Relaxed structures from a DFT study of the reaction O-H* + ZrCp(NMe2)3 → O-Zr(C5H5)(NMe2)2* + HNMe2 (first ligand exchange) on hydroxylated monoclinic ZrO2(-111), with 4.5 bridging OH per nm²

They can include metastable forms and reference structures, such as a clean host or a free molecule. Learned potentials proposed many of the starting structures, and made any amorphous part.

A slab (C9H28N2O78Zr37), relaxed in r2SCAN+rVV10 with the first 45 atoms held:
154
Lattice="11.9703 0 0 -4.9808 11.1149 0 0 0 30" pbc="T T F"
H 0.136 2.003 6.001
H 6.455 5.707 6.001
H 0.808 9.414 6
H 7.439 2.711 6.131
H 1.79 6.416 6.131
H -3.862 10.115 6.135
O -0.314 2.757 6.399
O 6.005 6.461 6.4
O 0.357 10.167 6.4
O 7.946 3.331 6.665
O 2.297 7.037 6.664
O -3.355 10.739 6.665
O 10.665 0.424 7.316
O 5.014 4.129 7.315
O -0.636 7.834 7.316
O 4.149 0.677 7.63
O 8.146 0.699 7.563
Zr 9.684 2.355 7.648
O -1.501 4.382 7.631
O 2.496 4.404 7.561
Zr 4.033 6.059 7.648
O -3.155 8.109 7.562
O 4.819 8.087 7.63
Zr -1.617 9.764 7.648
Zr 3.741 2.632 8.046
Zr -1.91 6.337 8.046
Zr 4.411 10.042 8.046
Zr 6.226 0.108 8.101
Zr 0.575 3.813 8.1
Zr 6.894 7.518 8.101
O 1.751 2.014 8.175
O 8.07 5.719 8.178
O 2.42 9.424 8.178
Zr 0.501 0.4 8.405
Zr 6.821 4.106 8.405
Zr 1.17 7.811 8.405
O 5.89 2.14 8.743
O 0.24 5.845 8.743
O 6.559 9.55 8.743
O -0.659 2.231 9.026
O 5.661 5.936 9.027
O 0.01 9.641 9.027
O 8.57 3.07 9.241
O 2.919 6.775 9.241
O -2.731 10.48 9.241
O 3.792 3.007 9.992
O -1.847 6.734 10.001
O 4.464 10.432 9.97
O 6.673 0.194 10.298
O 1.037 3.899 10.342
O 7.358 7.588 10.314
O 0.245 0.32 10.542
O 6.568 4.029 10.549
O 0.914 7.723 10.542
Zr 5.554 2.032 10.841
Zr 6.239 9.431 10.834
Zr -0.114 5.756 10.898
O 4.246 0.461 11.04
O -1.41 4.173 11.004
O 4.918 7.872 11.017
Zr 0.398 9.738 11.132
Zr -0.278 2.339 11.169
Zr 6.051 6.051 11.167
Zr 8.621 3.565 11.256
Zr 2.977 7.253 11.251
Zr -2.686 10.951 11.273
O 9.74 1.736 11.412
O 4.089 5.425 11.409
O -1.537 9.146 11.442
Zr 8.423 0.17 11.552
Zr 2.771 3.863 11.593
Zr -2.832 7.562 11.628
O 1.789 1.85 11.912
O 8.119 5.601 11.903
O 2.446 9.286 11.864
O -3.994 9.389 12.05
O 7.29 1.99 12.093
O 1.663 5.71 12.137
O 5.171 10.311 12.39
O 4.536 2.874 12.451
O -1.084 6.607 12.507
O -0.22 2.871 13.183
O 6.094 6.492 13.192
O 0.461 10.241 13.177
O 8.97 3.634 13.373
O 3.35 7.38 13.395
O -2.321 11.01 13.496
O 8.088 0.056 13.668
O 2.435 3.742 13.704
O -3.112 7.538 13.774
Zr 1.51 1.774 14.043
Zr 7.826 5.484 14.022
Zr 2.235 9.177 14.006
O 0.205 0.214 14.144
Zr 7.79 2.102 14.305
O 6.581 3.879 14.272
Zr 2.116 5.798 14.318
O 0.934 7.622 14.316
Zr -3.661 9.508 14.34
Zr 5.215 10.685 14.327
Zr 4.584 3.268 14.383
Zr -1.046 7.002 14.599
O 6.359 8.876 14.566
Zr -0.537 11.012 14.704
O 9.825 1.54 14.777
Zr -1.347 3.551 14.761
O 4.18 5.207 14.766
Zr 4.981 7.263 14.786
O 5.848 1.499 14.855
O 0.202 5.218 14.875
O -2.331 5.422 15.012
O 3.322 1.719 15.134
O -1.455 9.099 15.234
O 3.959 9.205 15.155
O 6.755 6.323 15.739
O 1.169 10.039 15.735
O 0.376 2.573 15.753
O 8.625 3.14 16.028
O 3.097 6.85 16.023
H 1.717 10.68 16.199
H 0.884 3.173 16.308
O -3.662 9.893 16.281
H 8.145 3.878 16.42
H 7.273 6.79 16.424
H 2.689 7.625 16.423
N -1.089 7.031 17.027
H 0.717 8.134 16.959
H 4.364 0.761 17.236
H -0.927 4.929 17.218
H 0.925 6.38 17.157
H 6.45 8.926 17.153
Zr -2.305 8.977 17.322
C 0.308 7.243 17.438
H 9.412 5.582 17.486
C -1.5 5.774 17.64
C 3.943 0.056 17.943
H 1.856 0.803 18.148
N 8.01 7.908 18.124
C 6.633 8.379 18.077
H 5.923 7.54 18.153
H 0.673 9.838 18.439
C 2.639 0.143 18.489
H 0.4 7.356 18.528
C -0.344 10.142 18.624
H -1.288 5.762 18.718
H 6.408 9.054 18.92
H 7.665 6.187 19.326
C 8.191 7.152 19.354
C -2.46 10.271 19.487
H -2.728 6.943 19.551
C -1.22 9.579 19.57
H -3.341 10.069 20.079
H 7.797 7.707 20.221
H -0.991 8.762 20.241
